Relaxed surfaces of Y3VO6 (R-3)

Miller indices refer to the conventional cell with roughly a = 9.5 Å, c = 10.9 Å. A slab's termination, or an adsorbate's site, needn't be the most stable one. Unless it was free, the lattice is the bulk crystal's, which may come from another functional.

A (21-31) slab with O2H added as an adsorbate (HO74V12Y36, net moment 23 μB), relaxed in r2SCAN+U with the first 39 atoms held:
123
Lattice="12.9719 0 0 -0.8987 14.2042 0 0 0 24.1556" pbc="T T F"
V 11.684 13.885 6.513
O -0.531 12.286 6.897
O 9.977 13.556 6.903
O 3.393 13.917 6.989
O 9.409 10.036 7.111
O 3.047 10.378 7.079
O 6.458 12.422 7.116
O 0.545 1.055 7.206
O 4.879 4.535 7.38
O 11.396 4.643 7.413
O 8.774 6.103 7.388
O 2.407 6.22 7.421
Y 6.545 5.931 7.636
Y 0.14 6.036 7.614
O 5.572 7.94 7.552
O 11.926 7.869 7.555
Y 3.361 8.279 7.741
Y 7.359 10.574 7.749
Y 1.026 10.818 7.799
Y 4.292 12.186 7.782
Y 9.734 8.029 7.872
Y 7.896 13.969 7.883
Y 2.676 0.379 7.995
V 3.073 4.441 8.005
V 9.539 4.353 7.982
Y 12.279 2.743 8.135
Y 10.541 11.625 8.105
O 10.053 2.418 8.207
Y 5.778 2.571 8.23
O 6.995 0.821 8.356
O 3.492 2.414 8.374
O 7.486 4.026 8.53
O 1.03 4.116 8.51
O 1.436 8.851 8.832
O 1.829 12.374 8.948
O 5.516 10.409 8.986
O 12.097 10.359 9.041
O 8.482 12.023 8.963
O 7.854 8.75 9.082
V 5.963 8.413 9.427
V -0.529 8.452 9.359
O 6.285 6.392 9.749
O -0.16 6.492 9.726
O 4.033 8.077 9.869
O 9.782 4.507 9.961
O 3.314 4.577 9.994
O 10.463 8.119 9.951
O 9.055 0.208 10.127
O 10.884 12.771 10.104
O 4.28 12.878 10.051
O 12.19 2.041 10.199
O 2.469 0.44 10.254
O 5.581 2.171 10.397
Y 6.749 0.19 10.474
Y 9.88 2.246 10.457
Y 0.306 0.069 10.684
Y 3.376 2.401 10.698
Y 7.655 4.884 10.662
Y 1.175 4.973 10.667
V 2.341 12.669 10.845
V 8.839 12.651 10.836
Y 10.895 6.142 10.953
Y 4.43 6.159 11.015
Y 2.164 8.721 11
Y 5.264 11.056 10.984
Y 8.715 8.822 11.187
Y 11.831 10.937 11.21
O -0.034 8.944 11.283
O 6.38 9.037 11.44
O 3.099 10.677 11.437
O 9.502 10.882 11.542
O 0.413 12.461 11.641
O 6.782 12.538 11.565
O 8.035 2.893 11.656
O 2.299 6.557 11.687
O 1.548 3.072 11.822
O 8.722 6.539 11.752
O 12.282 4.647 11.906
O 5.746 4.614 11.956
V 12.565 2.707 12.219
V 6.069 2.641 12.313
O 10.681 2.319 12.568
O 6.453 0.74 12.655
O 0.076 0.787 12.678
O 2.864 12.964 12.727
O 9.208 13.321 12.706
O 4.126 2.258 12.848
O 11.082 7.039 12.918
O 4.627 7 13.183
O 2.055 8.697 13.34
O 11.576 10.347 13.32
Y 6.321 8.376 13.508
Y -0.306 8.504 13.493
O 8.59 8.653 13.49
Y 7.123 13.656 13.558
Y 8.753 2.981 13.741
V 2.467 6.689 13.673
V 9.035 6.695 13.713
Y 2.905 10.731 13.697
Y 9.805 11.438 13.804
Y 4.551 0.305 13.9
Y 2.15 2.85 13.946
O 9.698 4.902 13.934
Y 0.417 13.156 13.906
Y 11.215 0.6 13.962
O 6.585 3.226 14.122
Y 5.401 5.047 14.053
Y 11.925 5.19 14.054
O -0.056 3.204 14.19
O 3.181 4.898 14.24
O 7.304 6.442 14.215
O 0.678 6.533 14.234
O 5.073 10.036 14.42
O 2.521 0.761 14.599
O 9.146 1.025 14.582
O 11.227 12.957 14.569
H 10.038 8.726 14.675
O 7.688 11.73 14.734
O 1.371 11.497 14.751
O 5.229 13.013 14.789
V 5.976 11.414 15.156
O 10.165 6.955 15.275
O 10.721 8.311 15.255

A (21-31) slab with O2H added as an adsorbate (HO74V12Y36, net moment 23 μB), relaxed in r2SCAN+U with the first 39 atoms held:
123
Lattice="12.9719 0 0 -0.8987 14.2042 0 0 0 24.1556" pbc="T T F"
V 11.684 13.885 6.513
O -0.531 12.286 6.897
O 9.977 13.556 6.903
O 3.393 13.917 6.989
O 9.409 10.036 7.111
O 3.047 10.378 7.079
O 6.458 12.422 7.116
O 0.545 1.055 7.206
O 4.879 4.535 7.38
O 11.396 4.643 7.413
O 8.774 6.103 7.388
O 2.407 6.22 7.421
Y 6.545 5.931 7.636
Y 0.14 6.036 7.614
O 5.572 7.94 7.552
O 11.926 7.869 7.555
Y 3.361 8.279 7.741
Y 7.359 10.574 7.749
Y 1.026 10.818 7.799
Y 4.292 12.186 7.782
Y 9.734 8.029 7.872
Y 7.896 13.969 7.883
Y 2.676 0.379 7.995
V 3.073 4.441 8.005
V 9.539 4.353 7.982
Y 12.279 2.743 8.135
Y 10.541 11.625 8.105
O 10.053 2.418 8.207
Y 5.778 2.571 8.23
O 6.995 0.821 8.356
O 3.492 2.414 8.374
O 7.486 4.026 8.53
O 1.03 4.116 8.51
O 1.436 8.851 8.832
O 1.829 12.374 8.948
O 5.516 10.409 8.986
O 12.097 10.359 9.041
O 8.482 12.023 8.963
O 7.854 8.75 9.082
V -0.529 8.446 9.355
V 5.958 8.414 9.428
O 6.285 6.393 9.745
O -0.173 6.486 9.729
O 4.029 8.065 9.858
O 9.805 4.535 9.965
O 3.308 4.564 9.993
O 10.47 8.121 9.958
O 9.062 0.217 10.137
O 10.884 12.767 10.107
O 4.274 12.88 10.052
O 12.191 2.049 10.209
O 2.465 0.439 10.255
O 5.592 2.169 10.397
Y 6.748 0.185 10.47
Y 9.886 2.263 10.467
Y 0.302 0.067 10.685
Y 3.384 2.397 10.701
Y 7.67 4.914 10.668
Y 1.169 4.968 10.664
V 2.339 12.666 10.841
V 8.839 12.651 10.839
Y 4.431 6.144 11.003
Y 10.89 6.169 11.001
Y 2.18 8.716 10.989
Y 5.265 11.054 10.983
Y 8.687 8.828 11.167
Y 11.827 10.925 11.214
O -0.028 8.919 11.287
O 6.348 9.032 11.412
O 3.098 10.679 11.428
O 9.514 10.879 11.543
O 0.403 12.456 11.641
O 6.783 12.535 11.565
O 8.067 2.936 11.684
O 2.297 6.552 11.67
O 1.554 3.074 11.833
O 8.736 6.568 11.751
O 5.759 4.609 11.947
O 12.282 4.666 11.931
V 12.579 2.709 12.238
V 6.092 2.645 12.315
O 6.457 0.738 12.643
O 10.693 2.355 12.596
O 0.062 0.785 12.681
O 2.847 12.956 12.73
O 9.193 13.294 12.713
O 4.137 2.251 12.845
O 11.042 7.068 13.047
O 4.594 6.985 13.157
O 2.076 8.7 13.32
O 11.592 10.297 13.331
O 8.511 8.667 13.4
Y 6.308 8.347 13.495
Y -0.231 8.5 13.47
Y 7.119 13.663 13.56
V 2.522 6.662 13.654
V 9.099 6.803 13.749
Y 2.914 10.737 13.688
Y 8.788 3.042 13.769
Y 9.792 11.353 13.801
Y 4.554 0.298 13.889
Y 11.197 0.556 13.944
Y 0.416 13.142 13.905
Y 2.184 2.852 13.952
O 6.611 3.222 14.121
O 9.701 5.015 14.094
Y 5.458 5.065 14.053
Y 11.983 5.177 14.087
O -0.016 3.206 14.211
O 7.262 6.445 14.203
O 0.724 6.522 14.212
O 3.208 4.893 14.254
O 5.062 10.03 14.419
O 2.527 0.749 14.6
O 9.14 1.053 14.566
O 11.219 12.914 14.552
O 1.351 11.462 14.74
O 7.694 11.736 14.756
O 5.218 12.994 14.764
V 5.985 11.399 15.14
O 9.749 7.462 15.404
O 11.116 6.987 15.711
H 11.113 7.1 16.669
